Relaxed point defects in Pr3BiO4Br4 (P4mm)

Each is one defect in a periodic cell, named by the atoms that it adds and removes. Nearby atoms may have rearranged, and its site needn't be the most stable one. Unless it was free, the lattice is the bulk crystal's, which may come from another functional.

Bi in place of one Br atom (Bi5Br15O16Pr12, charge -1, atomic moments summing to 0.7 μB), relaxed in r2SCAN+rVV10:
48
Lattice="5.7247 5.7247 -7.5941 5.7247 -5.7247 -7.5941 -5.7247 5.7247 -7.5941" pbc="T T T"
Br 2.863 2.864 -18.927
Br 5.675 5.706 -18.906
Br 2.864 8.559 -18.926
Br 5.716 2.858 -16.792
Br 2.863 5.713 -16.721
Pr 0.046 5.713 -15.222
Pr 5.68 5.71 -15.223
Bi 2.863 2.843 -15.093
Bi 2.864 8.579 -15.093
O 1.455 1.435 -14.024
O 4.271 1.435 -14.024
O 7.108 1.417 -14.022
O 1.451 4.257 -13.996
O 4.275 4.256 -13.996
O 7.155 4.279 -13.978
O 1.452 7.166 -13.995
O 4.275 7.165 -13.996
O 1.454 9.987 -14.025
Pr 8.588 -0.013 -12.902
Pr 2.863 -0.015 -12.789
Pr -0.015 2.81 -12.776
Pr 5.741 2.809 -12.774
Pr -0.014 8.612 -12.773
Pr 2.863 5.711 -12.748
Br 2.864 2.927 -11.372
Br 2.863 8.494 -11.37
Br 5.776 -0.016 -11.312
Br -0.003 5.713 -11.316
Br 5.729 5.714 -11.316
Bi 2.863 -0.011 -9.43
Br 5.732 -2.864 -9.199
Br -0.004 2.837 -9.2
Br 5.734 2.84 -9.199
Br -2.861 5.712 -9.177
Br 2.863 5.716 -9.157
Pr 0.024 5.711 -7.69
Pr 5.702 5.712 -7.69
Bi 2.861 -2.679 -7.615
Bi 2.867 2.659 -7.611
O 4.343 -4.309 -6.427
O 4.294 -1.445 -6.386
O 1.433 1.418 -6.387
O 4.296 1.418 -6.384
O -1.452 4.261 -6.431
O 1.386 4.28 -6.429
O 4.341 4.279 -6.429
Pr 0.018 2.886 -5.182
Pr 2.863 -0.013 -5.142

Bi in place of one Br atom (Bi5Br15O16Pr12, charge -3, atomic moments summing to 0.7 μB), relaxed in r2SCAN+rVV10:
48
Lattice="5.7247 5.7247 -7.5941 5.7247 -5.7247 -7.5941 -5.7247 5.7247 -7.5941" pbc="T T T"
Br 5.664 5.659 -18.89
Br 5.742 2.86 -16.781
Br 2.863 5.731 -16.754
Pr 5.72 5.718 -15.332
Bi 2.864 2.861 -14.751
O 1.307 1.301 -14.004
O 4.421 1.301 -14.003
O 7.187 1.435 -14.032
O 9.991 1.434 -14.032
O 1.307 4.42 -14
O 4.421 4.42 -14.001
O 1.438 7.182 -14.025
O 1.436 9.988 -14.026
Pr 8.589 -0.018 -12.853
Pr 2.864 0.005 -12.755
Pr 0.01 2.859 -12.753
Pr 5.719 2.859 -12.753
Pr 2.864 5.716 -12.752
Pr -0.013 8.585 -12.849
Br 2.865 -2.864 -11.371
Br -2.86 2.86 -11.38
Br -2.861 8.585 -11.39
Br 5.789 -0.066 -11.296
Br -0.058 5.781 -11.294
Bi 2.861 2.867 -11.15
Br 5.71 -2.864 -9.187
Br -0.145 2.858 -9.188
Br 5.873 2.858 -9.188
Br -2.861 5.718 -9.162
Br 2.864 5.852 -9.152
Br 2.863 -0.128 -9.15
Pr 5.733 -0.007 -7.737
Pr -0.005 5.727 -7.739
Bi 2.864 2.859 -7.632
Bi 2.864 -2.864 -7.513
Bi -2.861 2.86 -7.514
O 1.406 1.401 -6.491
O 4.323 1.401 -6.49
O 1.406 4.318 -6.494
O 4.322 4.317 -6.494
O 1.462 -1.44 -6.436
O 4.266 -1.441 -6.436
O -1.434 1.457 -6.431
O -1.434 4.263 -6.433
Pr 2.864 0.013 -5.257
Pr 0.016 2.86 -5.256
Br 0.061 0.057 -3.701
Pr 0.008 0.002 -0.146
